Relaxed point defects in ZnInAsSe (Pmn21)

Each is one defect in a periodic cell, named by the atoms that it adds and removes. Nearby atoms may have rearranged, and its site needn't be the most stable one. Unless it was free, the lattice is the bulk crystal's, which may come from another functional.

One interstitial As atom (As13In12Se12Zn12, charge -1), loosely relaxed in r2SCAN:
49
Lattice="0 8.3463 -5.8651 0 8.3463 5.8651 12.5634 0 0" pbc="T T T"
Se 2.433 9.291 -4.529
Se 6.282 9.31 -4.433
Se 12 9.25 -4.172
As 9.637 9.293 -4.02
In 1.956 11.413 -2.961
Zn 1.957 7.404 -2.943
Zn 6.158 7.394 -2.837
In 6.179 11.474 -2.847
In 10.221 11.512 -2.812
Zn 10.264 7.317 -2.748
As 12.56 3.034 -1.557
As 4.16 2.993 -1.498
As 8.315 3.001 -1.502
Se 4.06 7.421 -1.485
Se 12.469 7.323 -1.434
As 4.048 11.336 -1.374
As 12.429 11.364 -1.377
Se 8.164 7.319 -1.339
As 8.189 11.438 -1.194
Zn 0.432 1.005 -0.384
Zn 4.378 1.03 -0.09
Zn 8.318 1.022 -0.134
In 4.126 13.588 -0.061
In 12.508 5.105 0.039
In 4.138 5.152 -0.047
Zn 4.102 9.373 0.036
Zn 12.488 9.352 -0.015
In 12.497 13.568 0.013
In 8.288 5.081 0.065
Zn 8.258 9.359 0.052
In 8.281 13.67 0.099
Se 2.016 9.286 1.396
Se 6.178 9.291 1.425
Se 10.393 9.276 1.389
As 2.069 5.273 1.505
As 6.186 5.279 1.546
As 10.399 5.291 1.547
As 2.054 13.804 1.48
As 6.153 13.829 1.544
As 10.413 13.795 1.564
Zn 2.088 7.278 2.846
In 10.417 11.52 2.843
In 2.079 11.572 2.81
In 6.232 11.57 2.839
Zn 6.242 7.295 2.874
Zn 10.428 7.311 2.875
Se 0.007 7.325 4.192
Se 4.175 7.417 4.257
Se 8.318 7.392 4.259

One interstitial As atom (As13In12Se12Zn12, charge -3), relaxed in r2SCAN:
49
Lattice="0 8.3463 -5.8651 0 8.3463 5.8651 12.5634 0 0" pbc="T T T"
Se 5.662 9.365 -4.863
Se 11.039 9.361 -4.803
Se 2.096 9.342 -4.432
As 8.351 9.08 -3.406
Zn 6.419 7.639 -2.987
Zn 10.321 7.636 -2.954
Zn 2.103 7.374 -2.89
In 6.404 11.111 -2.94
In 10.367 11.136 -2.915
In 2.103 11.527 -2.899
As 0.104 3.098 -1.614
As 4.08 3.105 -1.631
Se 4.244 7.442 -1.53
Se 12.541 7.44 -1.523
As 4.238 11.334 -1.388
As 12.537 11.336 -1.38
As 8.375 2.911 -1.349
As 8.382 11.454 -1.155
Se 8.427 7.09 -1.056
Zn 0.359 1.121 -0.28
Zn 3.783 1.106 -0.345
In 4.305 13.599 -0.059
In 12.464 13.605 -0.055
In 4.274 5.173 -0.039
In 12.488 5.178 -0.038
Zn 8.388 9.291 0.032
Zn 0.043 9.37 0.031
Zn 4.174 9.373 0.031
Zn 8.262 0.954 0.099
In 8.397 13.643 0.171
In 8.389 4.959 0.313
As 2.102 13.925 1.311
As 2.099 5.295 1.406
Se 2.105 9.302 1.419
Se 6.267 9.276 1.447
Se 10.508 9.281 1.446
As 6.27 13.847 1.631
As 6.215 5.139 1.701
As 10.555 5.144 1.713
As 10.507 13.856 1.651
In 2.087 11.731 2.641
Zn 2.089 7.232 2.813
Zn 6.319 7.261 2.897
Zn 10.451 7.274 2.902
In 6.33 11.545 2.928
In 10.427 11.54 2.933
Se 0.054 7.412 4.206
Se 4.134 7.389 4.18
Se 8.376 7.392 4.331

One interstitial As atom (As13In12Se12Zn12, charge +2, atomic moments summing to 0.5 μB), relaxed in r2SCAN:
49
Lattice="0 8.3463 -5.8651 0 8.3463 5.8651 12.5634 0 0" pbc="T T T"
Se 2.105 9.277 -4.476
Se 6.268 9.282 -4.479
Se 10.47 9.206 -4.41
Zn 2.122 7.347 -2.934
Zn 6.259 7.347 -2.944
Zn 10.47 7.262 -2.881
In 10.472 11.433 -2.851
In 2.108 11.452 -2.939
In 6.261 11.454 -2.937
Se 0.022 7.414 -1.56
Se 8.354 7.414 -1.559
As 0.098 2.935 -1.459
As 8.274 2.934 -1.463
Se 4.192 7.406 -1.547
As 4.188 2.981 -1.395
As 0.03 11.316 -1.396
As 4.183 11.312 -1.397
As 8.345 11.312 -1.402
As 10.46 3.538 -0.31
In 4.181 13.552 -0.069
Zn 0.01 0.944 0.038
Zn 8.364 0.944 0.038
Zn 4.186 0.986 0.003
In 4.188 5.212 -0.043
In 0.175 5.31 -0.003
In 8.198 5.315 0.001
Zn 0.029 9.342 -0.01
Zn 4.187 9.336 -0.005
Zn 8.356 9.342 -0.007
In 0.013 13.527 -0.032
In 8.365 13.522 -0.036
Se 10.474 9.194 1.35
Se 2.095 9.268 1.386
Se 6.28 9.267 1.387
As 10.469 13.723 1.471
As 2.102 13.755 1.482
As 6.27 13.757 1.469
As 2.17 5.352 1.589
As 6.204 5.356 1.593
As 10.472 5.352 1.566
In 10.472 11.456 2.701
In 2.22 11.524 2.779
In 6.147 11.532 2.772
Zn 2.102 7.36 2.948
Zn 6.268 7.363 2.954
Zn 10.467 7.414 3.032
Se 0.005 7.389 4.318
Se 4.183 7.425 4.318
Se 8.37 7.39 4.32

One interstitial As atom (As13In12Se12Zn12, charge -2, atomic moments summing to 0.6 μB), relaxed in r2SCAN:
49
Lattice="0 8.3463 -5.8651 0 8.3463 5.8651 12.5634 0 0" pbc="T T T"
Se 2.037 9.316 -4.486
Se 5.418 9.287 -4.53
Se 10.988 9.386 -4.364
As 8.192 9.144 -3.753
Zn 6.466 7.514 -2.97
In 6.469 11.22 -2.988
Zn 2.151 7.396 -2.869
Zn 10.328 7.528 -2.865
In 2.181 11.477 -2.905
In 10.553 11.417 -2.777
As 4.109 3.074 -1.6
As 0.027 3.043 -1.533
As 8.336 2.96 -1.462
Se 0.038 7.417 -1.485
Se 4.264 7.404 -1.499
As 4.31 11.338 -1.396
As 0.12 11.389 -1.286
Se 8.456 7.209 -1.188
As 8.449 11.407 -1.214
Zn 3.814 1.054 -0.368
Zn 8.038 0.946 -0.188
Zn 0.151 1.081 -0.147
In 4.253 13.574 -0.055
In 4.225 5.163 -0.037
In 12.56 5.174 -0.028
Zn 0.065 9.357 0.034
Zn 4.198 9.367 0.004
In 12.552 13.64 0.022
Zn 8.423 9.331 0.062
In 8.424 13.61 0.115
In 8.416 5.002 0.184
Se 2.129 9.293 1.417
Se 6.29 9.268 1.419
Se 10.53 9.294 1.436
As 2.139 13.877 1.434
As 2.107 5.287 1.474
As 6.282 13.821 1.546
As 6.256 5.172 1.587
As 10.549 5.239 1.624
As 10.509 13.85 1.623
In 2.053 11.645 2.736
Zn 6.282 7.241 2.841
Zn 2.062 7.265 2.84
In 6.28 11.558 2.839
Zn 10.468 7.304 2.888
In 10.439 11.547 2.892
Se 8.349 7.328 4.238
Se 4.141 7.359 4.177
Se 0.012 7.424 4.261

One interstitial In atom (As12In13Se12Zn12, charge +3), loosely relaxed in r2SCAN:
49
Lattice="0 8.3463 -5.8651 0 8.3463 5.8651 12.5634 0 0" pbc="T T T"
Se 2.091 9.278 -4.478
Se 6.24 9.28 -4.473
Se 10.453 9.195 -4.445
In 2.119 11.478 -2.976
In 6.229 11.483 -2.973
Zn 6.224 7.348 -2.934
Zn 2.105 7.351 -2.933
Zn 10.46 7.179 -2.774
In 10.456 11.524 -2.657
Se 0.008 7.469 -1.553
Se 8.334 7.469 -1.564
As 0.019 3.015 -1.469
As 8.319 3.011 -1.471
Se 4.167 7.429 -1.548
As 4.169 2.967 -1.357
As 0.079 11.335 -1.371
As 4.175 11.321 -1.409
As 8.269 11.338 -1.37
Zn 8.218 0.92 -0.052
In 4.174 5.233 -0.06
In 4.173 13.544 -0.055
Zn 0.095 0.916 -0.045
Zn 4.167 0.955 0.012
In 0.146 5.335 -0.032
In 8.202 5.34 -0.036
Zn 0.008 9.371 0.035
Zn 4.178 9.351 -0.009
Zn 8.333 9.369 0.029
In 0.03 13.55 -0.01
In 8.322 13.553 -0.008
In 10.447 3.092 0.065
Se 10.453 9.218 1.362
Se 2.092 9.27 1.395
Se 6.258 9.271 1.397
As 2.145 5.362 1.549
As 6.203 5.362 1.546
As 10.457 5.351 1.488
As 2.098 13.74 1.518
As 6.249 13.74 1.516
As 10.458 13.759 1.455
In 10.454 11.493 2.713
In 2.235 11.498 2.799
In 6.101 11.5 2.798
Zn 2.112 7.347 2.93
Zn 6.218 7.344 2.931
Zn 10.451 7.418 3.03
Se 0.004 7.371 4.283
Se 4.165 7.407 4.325
Se 8.33 7.371 4.282

One interstitial In atom (As12In13Se12Zn12, charge +1), loosely relaxed in r2SCAN:
49
Lattice="0 8.3463 -5.8651 0 8.3463 5.8651 12.5634 0 0" pbc="T T T"
Se 2.111 9.296 -4.472
Se 6.289 9.292 -4.488
Se 10.491 9.288 -4.496
Zn 2.108 7.341 -2.956
Zn 6.242 7.32 -3.001
Zn 10.533 7.335 -2.986
In 2.106 11.539 -3.029
In 6.267 11.494 -2.982
In 10.532 11.462 -2.966
Se 8.376 7.336 -1.698
As 8.403 2.826 -1.561
Se 0.027 7.429 -1.578
Se 4.188 7.436 -1.582
As 0.057 11.332 -1.459
As 4.168 11.35 -1.481
As 8.392 11.392 -1.491
As 0.056 2.998 -1.392
As 4.192 2.999 -1.394
In 8.398 4.983 -0.181
Zn 8.189 9.402 -0.241
In 0.063 5.231 -0.074
In 4.169 5.239 -0.078
Zn 4.068 9.399 -0.068
Zn 0.034 1.045 0.024
Zn 4.19 1.049 0.03
Zn 8.384 0.984 0.022
Zn 0.119 9.372 -0.047
In 0.049 13.482 -0.008
In 4.174 13.498 -0.03
In 8.399 13.498 0.045
Se 2.103 9.295 1.404
Se 6.076 9.378 1.35
Se 10.703 9.352 1.389
As 6.28 5.339 1.455
As 10.52 5.313 1.467
As 2.118 5.416 1.488
In 8.438 7.431 1.524
As 2.117 13.702 1.524
As 6.264 13.696 1.479
As 10.522 13.698 1.5
Zn 2.124 7.356 2.916
In 2.123 11.501 2.913
In 6.232 11.528 2.899
In 10.58 11.51 2.9
Zn 6.062 7.323 2.958
Zn 10.794 7.328 2.968
Se 0.14 7.4 4.41
Se 4.131 7.419 4.386
Se 8.413 7.355 4.405

One interstitial In atom (As12In13Se12Zn12, charge +2, atomic moments summing to 0.7 μB), relaxed in r2SCAN:
49
Lattice="0 8.3463 -5.8651 0 8.3463 5.8651 12.5634 0 0" pbc="T T T"
Se 2.111 9.289 -4.468
Se 6.235 9.289 -4.459
Se 10.453 9.132 -4.361
In 2.114 11.489 -2.963
In 6.231 11.492 -2.96
Zn 2.101 7.346 -2.936
Zn 6.236 7.339 -2.938
Zn 10.456 7.164 -2.781
In 10.456 11.509 -2.707
Se 4.17 7.415 -1.555
As 0.065 3.011 -1.501
As 8.268 3.007 -1.505
Se 0.01 7.435 -1.543
Se 8.329 7.44 -1.544
As 4.172 2.981 -1.396
As 0.062 11.339 -1.373
As 4.172 11.322 -1.402
As 8.283 11.341 -1.375
In 4.172 5.216 -0.057
In 4.166 13.564 -0.076
Zn 0.087 0.956 -0.013
Zn 4.179 0.986 -0.009
Zn 8.24 0.954 -0.022
In 0.112 5.296 -0.012
In 8.233 5.3 -0.015
Zn 4.176 9.337 -0.017
Zn 0.005 9.361 0.015
Zn 8.333 9.365 0.018
In 0.017 13.56 -0.011
In 8.328 13.56 -0.013
In 10.446 3.064 0.066
Se 10.454 9.234 1.354
Se 2.093 9.263 1.37
Se 6.251 9.264 1.378
As 6.207 5.365 1.548
As 10.455 5.397 1.548
As 2.103 13.749 1.496
As 10.453 13.724 1.466
As 6.236 13.751 1.483
As 2.138 5.366 1.551
In 10.451 11.478 2.749
In 2.207 11.5 2.788
In 6.128 11.511 2.782
Zn 2.098 7.358 2.931
Zn 6.236 7.352 2.929
Zn 10.455 7.416 3.016
Se 0.004 7.405 4.31
Se 4.167 7.428 4.306
Se 8.337 7.403 4.304

Se in place of one In atom (As12In11Se13Zn12, charge +1), relaxed in r2SCAN:
48
Lattice="0 8.3463 -5.8651 0 8.3463 5.8651 12.5634 0 0" pbc="T T T"
Se 2.064 9.333 -4.457
Se 6.283 9.281 -4.483
Se 10.498 9.336 -4.451
Zn 6.283 7.322 -2.964
Zn 10.538 7.35 -3.002
Zn 2.026 7.353 -3.002
In 6.273 11.518 -3.021
In 2.096 11.555 -2.918
In 10.453 11.564 -2.92
Se 0.001 7.447 -1.559
Se 4.148 7.36 -1.626
Se 8.415 7.354 -1.626
As 8.341 11.311 -1.451
As 0.002 3.048 -1.378
As 4.209 2.979 -1.43
As 8.361 2.979 -1.434
As 4.208 11.314 -1.445
As 12.555 11.319 -1.283
Zn 4.201 9.314 -0.072
Zn 8.35 9.312 -0.077
In 4.188 13.533 -0.087
In 8.38 13.53 -0.095
Zn 4.183 1.019 0.012
Zn 8.384 1.021 0.013
Zn 12.561 1.05 -0.01
In -0.001 5.248 -0.002
In 4.173 5.189 -0.036
In 8.387 5.186 -0.035
Se 0.012 13.481 0.045
Zn 12.56 9.302 0.094
Se 6.278 9.249 1.344
Se 2.138 9.27 1.345
Se 10.415 9.274 1.342
As 2.093 5.39 1.521
As 6.279 5.39 1.476
As 10.466 5.396 1.518
As 2.04 13.588 1.525
As 10.535 13.593 1.513
As 6.285 13.692 1.489
Zn 6.283 7.336 2.934
Zn 2.09 7.368 2.929
Zn 10.476 7.373 2.928
In 6.283 11.461 2.867
In 2.082 11.37 2.964
In 10.489 11.377 2.958
Se 12.56 7.674 4.155
Se 4.18 7.422 4.327
Se 8.385 7.424 4.325

As in place of one Zn atom (As13In12Se12Zn11, charge +3), relaxed in r2SCAN:
48
Lattice="0 8.3463 -5.8651 0 8.3463 5.8651 12.5634 0 0" pbc="T T T"
Se 1.997 9.301 -4.523
Se 6.274 9.269 -4.491
Se 10.54 9.284 -4.506
Zn 6.281 7.314 -2.975
In 6.275 11.505 -3.02
Zn 2.064 7.255 -2.89
Zn 10.491 7.251 -2.88
In 2.086 11.6 -2.889
In 10.456 11.585 -2.902
Se 4.174 7.437 -1.601
Se 8.378 7.437 -1.591
As 12.557 3.039 -1.471
Se 12.561 7.386 -1.53
As 4.209 11.292 -1.457
As 8.341 11.291 -1.452
As 4.212 3.017 -1.394
As 8.346 3.014 -1.391
As 12.551 11.315 -1.419
Zn 4.267 0.998 -0.108
Zn 8.292 0.999 -0.095
As 12.557 1.048 -0.065
In 4.218 5.254 -0.049
In 8.36 5.252 -0.046
Zn 4.221 9.341 -0.019
Zn 8.336 9.341 -0.014
Zn 12.562 9.341 0
In 4.208 13.488 -0.037
In 8.356 13.49 -0.041
In 0.005 5.268 0.092
In 0 13.436 0.082
Se 2.102 9.281 1.352
Se 6.275 9.278 1.39
Se 10.46 9.273 1.356
As 2.128 5.4 1.523
As 6.286 5.388 1.496
As 10.445 5.397 1.527
As 2.111 13.675 1.532
As 6.28 13.684 1.497
As 10.448 13.677 1.527
Zn 6.285 7.34 2.92
Zn 2.231 7.394 2.89
Zn 10.349 7.384 2.906
In 2.214 11.428 2.869
In 10.336 11.428 2.862
In 6.28 11.485 2.889
Se 4.206 7.376 4.333
Se 8.361 7.378 4.336
Se 0.006 7.455 4.338

As in place of one Zn atom (As13In12Se12Zn11, charge +2, atomic moments summing to 0.7 μB), relaxed in r2SCAN:
48
Lattice="0 8.3463 -5.8651 0 8.3463 5.8651 12.5634 0 0" pbc="T T T"
Se 6.275 9.278 -4.464
Se 2.19 9.303 -4.446
Se 10.353 9.298 -4.432
In 6.274 11.518 -2.996
Zn 2.093 7.288 -2.904
Zn 6.282 7.327 -2.935
Zn 10.467 7.286 -2.902
In 2.105 11.568 -2.912
In 10.442 11.561 -2.918
Se 4.185 7.413 -1.564
Se 8.373 7.412 -1.562
As 0.004 2.999 -1.47
Se -0.001 7.388 -1.546
As 4.216 2.993 -1.416
As 8.347 2.992 -1.414
As 4.207 11.318 -1.432
As 8.341 11.32 -1.43
As 12.554 11.313 -1.441
Zn 4.27 1.005 -0.054
Zn 8.285 1.006 -0.051
As 12.562 0.994 -0.015
In 0.004 5.226 0.05
In 4.211 5.214 -0.048
In 8.36 5.213 -0.044
Zn 4.209 9.346 -0.022
Zn 8.346 9.345 -0.023
Zn 12.556 9.342 -0.015
In 4.196 13.517 -0.03
In 8.354 13.522 -0.034
In 12.557 13.472 0.019
Se 2.1 9.286 1.348
Se 6.278 9.279 1.38
Se 10.455 9.283 1.352
As 2.121 5.382 1.508
As 6.284 5.384 1.495
As 10.449 5.38 1.509
As 2.092 13.693 1.517
As 6.275 13.716 1.505
As 10.457 13.694 1.515
Zn 6.283 7.342 2.918
Zn 2.206 7.378 2.88
Zn 10.373 7.373 2.887
In 2.192 11.451 2.865
In 6.282 11.498 2.869
In 10.375 11.452 2.869
Se 0.008 7.405 4.248
Se 4.206 7.397 4.326
Se 8.361 7.399 4.323

Zn in place of one Se atom (As12In12Se11Zn13, charge +2), relaxed in r2SCAN:
48
Lattice="0 8.3463 -5.8651 0 8.3463 5.8651 12.5634 0 0" pbc="T T T"
Se 2.103 9.267 -4.471
Se 6.282 9.283 -4.481
Se 10.463 9.274 -4.466
In 6.273 11.496 -2.994
Zn 2.093 7.33 -2.914
Zn 6.283 7.345 -2.937
Zn 10.475 7.33 -2.916
In 2.122 11.479 -2.928
In 10.431 11.479 -2.916
Se 0.001 7.389 -1.556
Se 4.183 7.406 -1.553
Se 8.381 7.4 -1.552
As 0.009 2.998 -1.481
As 4.219 2.987 -1.417
As 8.365 2.991 -1.417
As 4.209 11.312 -1.427
As 8.335 11.308 -1.427
As 12.561 11.267 -1.446
Zn 4.201 1.035 0.005
Zn 8.363 1.043 0.009
In 0.001 5.203 -0.039
In 4.229 5.201 -0.044
In 8.36 5.2 -0.037
Zn 0.003 9.3 -0.006
Zn 4.208 9.341 -0.023
Zn 8.322 9.339 -0.024
In 4.229 13.501 -0.035
In 8.34 13.505 -0.048
In 0.004 13.281 0.148
Zn 0 1.292 0.202
Se 2.092 9.3 1.389
Se 6.27 9.283 1.393
Se 10.46 9.314 1.37
As 2.101 5.308 1.49
As 10.479 5.314 1.508
As 6.29 5.377 1.516
As 2.134 13.732 1.497
As 6.288 13.719 1.518
As 10.432 13.738 1.487
Zn 2.494 7.31 2.707
Zn 10.05 7.333 2.684
Zn 6.282 7.346 2.92
In 2.151 11.516 2.917
In 6.291 11.504 2.889
In 10.431 11.523 2.912
Zn 0.008 7.492 4.09
Se 4.243 7.408 4.363
Se 8.326 7.419 4.358

Zn in place of one Se atom (As12In12Se11Zn13, charge -2), loosely relaxed in r2SCAN:
48
Lattice="0 8.3463 -5.8651 0 8.3463 5.8651 12.5634 0 0" pbc="T T T"
Se 2.077 9.3 -4.526
Se 6.277 9.321 -4.478
Se 10.448 9.286 -4.506
Zn 2.073 7.272 -3.035
Zn 6.28 7.335 -2.955
Zn 10.478 7.252 -3.025
In 2.076 11.49 -2.991
In 10.497 11.485 -2.989
In 6.297 11.516 -2.914
Se 4.167 7.398 -1.588
Se 8.397 7.397 -1.578
Se 12.558 7.498 -1.595
As 4.124 2.987 -1.501
As 8.413 2.987 -1.473
As 12.559 3.175 -1.427
As 0.006 11.274 -1.439
As 4.177 11.356 -1.427
As 8.409 11.353 -1.408
In 12.511 13.863 -0.78
In 4.156 5.168 -0.056
Zn 4.174 1.035 -0.047
Zn 8.368 1.027 -0.036
Zn 12.524 1.238 -0.028
In 8.42 5.179 -0.038
In 0.006 5.355 -0.01
Zn 4.136 9.363 -0.036
Zn 8.464 9.354 -0.018
Zn 12.559 9.357 0.049
In 4.143 13.542 0.042
In 8.406 13.535 0.07
Se 6.294 9.27 1.331
As 1.893 13.734 1.308
Se 2.109 9.234 1.42
As 10.649 13.694 1.351
As 6.285 5.331 1.454
As 2.126 5.423 1.543
Se 10.487 9.188 1.473
As 6.267 13.674 1.543
As 10.459 5.426 1.556
In 10.508 11.521 2.817
In 2.027 11.554 2.782
Zn 6.296 7.31 2.854
In 6.275 11.453 2.919
Zn 2.167 7.221 3.251
Zn 10.463 7.165 3.361
Zn 0.067 7.957 4.088
Se 4.347 7.387 4.363
Se 8.239 7.382 4.379

Zn in place of one Se atom (As12In12Se11Zn13, charge -4), loosely relaxed in r2SCAN:
48
Lattice="0 8.3463 -5.8651 0 8.3463 5.8651 12.5634 0 0" pbc="T T T"
Zn 0.029 8.719 -5.467
Se 6.281 9.291 -4.424
Se 2.218 9.301 -4.329
Se 10.364 9.317 -4.343
Zn 2.099 7.247 -2.918
Zn 6.283 7.293 -2.913
Zn 10.468 7.281 -2.91
In 2.035 11.594 -2.933
In 6.288 11.561 -2.932
In 10.545 11.606 -2.942
Se 0.005 7.613 -1.567
As 8.39 2.954 -1.456
Se 4.214 7.368 -1.522
Se 8.349 7.385 -1.526
As 12.556 2.273 -1.399
As 4.16 2.942 -1.445
As 4.188 11.405 -1.429
As 8.392 11.417 -1.432
As 0.007 11.658 -1.303
In 12.544 4.983 -0.494
In 12.545 14.335 -0.427
Zn 4.192 9.4 -0.071
Zn 8.377 9.415 -0.068
Zn 0 9.549 -0.069
Zn 4.194 0.979 -0.009
Zn 8.375 1.001 -0.004
In 4.126 5.129 0.008
In 8.433 5.14 -0.007
In 4.102 13.541 0.103
In 8.466 13.561 0.093
Se 2.161 9.243 1.273
Se 10.41 9.266 1.278
As 1.972 5.351 1.386
As 10.573 5.374 1.387
Se 6.283 9.261 1.366
As 6.284 5.363 1.457
As 1.927 13.631 1.524
As 6.287 13.676 1.535
As 10.632 13.663 1.531
In 1.984 11.372 2.912
In 10.577 11.4 2.915
In 6.272 11.454 2.924
Zn 2 7.221 3.001
Zn 10.565 7.228 3.015
Zn 6.282 7.289 2.97
Zn 0.007 8.088 3.924
Se 4.222 7.351 4.34
Se 8.335 7.383 4.345

Zn in place of one Se atom (As12In12Se11Zn13, charge +1, atomic moments summing to 0.5 μB), loosely relaxed in r2SCAN:
48
Lattice="0 8.3463 -5.8651 0 8.3463 5.8651 12.5634 0 0" pbc="T T T"
Se 2.059 9.251 -4.522
Se 6.277 9.279 -4.461
Se 10.455 9.283 -4.475
Zn 2.094 7.311 -2.956
Zn 10.473 7.303 -2.964
In 6.271 11.495 -2.96
Zn 6.287 7.323 -2.919
In 2.079 11.424 -2.938
In 10.475 11.462 -2.905
Se -0.001 7.408 -1.566
As 0.001 3.051 -1.456
Se 4.172 7.398 -1.55
Se 8.397 7.396 -1.548
As 4.2 2.978 -1.421
As 8.402 3 -1.419
As 0.005 11.234 -1.403
As 4.185 11.314 -1.426
As 8.355 11.329 -1.421
In 0.059 13.519 -0.162
Zn 4.188 1.033 0.017
Zn 8.36 1.051 0.017
Zn 12.508 1.183 0.032
In 4.205 5.187 -0.033
In 8.376 5.199 -0.012
In 12.555 5.246 -0.042
Zn 4.197 9.345 -0.019
Zn 12.561 9.283 0.015
Zn 8.328 9.352 -0.029
In 4.201 13.491 0.013
In 8.392 13.514 0.003
Se 2.092 9.287 1.409
Se 6.27 9.288 1.399
Se 10.447 9.319 1.374
As 10.537 13.72 1.439
As 2.085 5.29 1.509
As 10.49 5.337 1.548
As 6.282 5.365 1.517
As 2.082 13.699 1.485
As 6.298 13.707 1.523
Zn 2.523 7.292 2.706
Zn 10.113 7.37 2.748
Zn 6.286 7.338 2.919
In 2.117 11.523 2.914
In 6.299 11.506 2.922
In 10.471 11.55 2.883
Zn 12.479 7.474 4.282
Se 4.254 7.395 4.381
Se 8.321 7.421 4.37

Zn in place of one Se atom (As12In12Se11Zn13, charge -1, atomic moments summing to 0.5 μB), loosely relaxed in r2SCAN:
48
Lattice="0 8.3463 -5.8651 0 8.3463 5.8651 12.5634 0 0" pbc="T T T"
Se 10.493 9.233 -4.549
Se 6.274 9.321 -4.482
Se 2.115 9.374 -4.488
Zn 2.077 7.32 -3.058
Zn 6.272 7.344 -2.95
Zn 10.475 7.281 -2.985
In 10.496 11.409 -3.014
In 6.327 11.517 -2.93
In 2.077 11.567 -2.936
Se 4.157 7.417 -1.59
Se 8.39 7.4 -1.566
Se 0.006 7.476 -1.591
As 4.097 3.046 -1.514
As 8.37 2.959 -1.45
As 0.016 3.142 -1.447
As 8.428 11.299 -1.399
As 12.542 11.275 -1.424
As 4.207 11.404 -1.443
In 12.195 13.744 -0.541
Zn 4.179 1.092 -0.056
In 8.401 5.174 -0.056
Zn 4.211 9.403 -0.082
Zn 8.366 1 -0.014
Zn 0.072 1.205 -0.035
In 4.158 5.202 -0.033
In 0.025 5.318 -0.024
Zn 8.466 9.314 0.036
Zn 12.539 9.34 0.041
In 4.097 13.6 -0.01
In 8.324 13.492 0.053
As 1.831 13.818 1.24
Se 2.154 9.359 1.324
Se 6.307 9.279 1.353
As 6.298 5.345 1.463
As 10.473 5.325 1.511
Se 10.536 9.099 1.547
As 10.474 13.64 1.49
As 6.202 13.7 1.526
As 2.109 5.474 1.557
In 2.016 11.642 2.74
Zn 6.342 7.314 2.877
In 10.479 11.429 2.883
In 6.252 11.482 2.91
Zn 2.292 7.486 2.985
Zn 10.513 6.994 3.314
Zn 0.216 7.755 4.169
Se 4.343 7.457 4.326
Se 8.32 7.356 4.378

Zn in place of one Se atom (As12In12Se11Zn13, charge -3, atomic moments summing to 0.5 μB), loosely relaxed in r2SCAN:
48
Lattice="0 8.3463 -5.8651 0 8.3463 5.8651 12.5634 0 0" pbc="T T T"
Zn 12.466 8.765 -5.48
Se 2.165 9.261 -4.364
Se 6.278 9.283 -4.447
Se 10.335 9.345 -4.304
In 6.272 11.544 -2.956
Zn 2.123 7.265 -2.883
Zn 6.287 7.301 -2.928
Zn 10.459 7.282 -2.91
In 2.038 11.533 -2.933
In 10.544 11.617 -2.876
As 4.169 2.917 -1.452
As 8.403 2.968 -1.458
Se 4.235 7.372 -1.514
Se 8.349 7.38 -1.525
Se 0.004 7.515 -1.549
As 12.519 2.391 -1.388
As 4.186 11.372 -1.43
As 8.362 11.424 -1.435
As 0.035 11.652 -1.281
In 12.551 4.985 -0.333
In 0.193 14.307 -0.281
Zn 8.316 9.413 -0.091
Zn 0.039 9.512 -0.106
Zn 4.18 0.953 -0.009
Zn 8.377 1.008 -0.013
In 4.157 5.117 -0.03
In 8.418 5.145 0
Zn 4.193 9.384 -0.049
In 4.15 13.522 0.076
In 8.482 13.573 0.07
Se 10.392 9.347 1.202
Se 2.145 9.207 1.299
As 2.027 5.293 1.393
As 10.542 5.384 1.439
Se 6.274 9.259 1.38
As 6.276 5.362 1.465
As 6.315 13.683 1.524
As 10.66 13.701 1.492
As 2.041 13.623 1.597
Zn 10.488 7.416 2.815
In 1.994 11.339 2.92
In 10.557 11.446 2.875
In 6.282 11.465 2.917
Zn 1.937 7.16 2.961
Zn 6.277 7.293 2.972
Zn 12.509 8.05 3.945
Se 4.186 7.335 4.321
Se 8.374 7.399 4.315

Zn in place of one As atom (As11In12Se12Zn13, charge +1), loosely relaxed in r2SCAN:
48
Lattice="0 8.3463 -5.8651 0 8.3463 5.8651 12.5634 0 0" pbc="T T T"
Se 2.179 9.188 -4.614
Se 6.303 9.283 -4.458
Se 10.573 9.478 -4.322
Zn 2.139 7.216 -3.114
Zn 10.329 7.403 -2.979
In 6.332 11.522 -2.98
Zn 6.248 7.319 -2.917
In 2.063 11.355 -2.943
Zn 12.513 9.813 -2.677
In 10.831 12.096 -2.376
Se 4.121 7.335 -1.574
Se 0.003 7.424 -1.617
As 4.175 2.991 -1.458
Se 8.328 7.409 -1.513
As 0.008 2.995 -1.432
As 8.379 2.984 -1.439
As 4.2 11.294 -1.446
As 8.448 11.399 -1.442
In 12.305 13.489 -0.289
Zn 4.292 0.989 -0.102
Zn 4.22 9.306 -0.067
Zn 8.342 9.414 -0.062
In 4.131 13.509 -0.055
Zn 8.351 1.036 -0.006
Zn 12.561 1.02 -0.01
In 4.17 5.148 0.011
In 8.366 5.161 -0.015
In 8.306 13.552 0.031
In 0.006 5.104 0.064
Zn 0.038 8.911 0.296
Se 10.478 9.406 1.335
As 1.905 13.605 1.293
Se 2.143 9.264 1.391
Se 6.287 9.293 1.367
As 6.282 5.385 1.505
As 10.463 5.454 1.513
As 6.195 13.721 1.507
As 10.424 13.785 1.521
As 2.082 5.302 1.602
Zn 6.349 7.357 2.923
Zn 10.477 7.451 2.884
In 2.076 11.537 2.874
In 6.275 11.51 2.885
In 10.48 11.606 2.925
Zn 2.111 7.317 2.97
Se 4.241 7.376 4.28
Se 8.42 7.436 4.343
Se 12.551 7.504 4.27
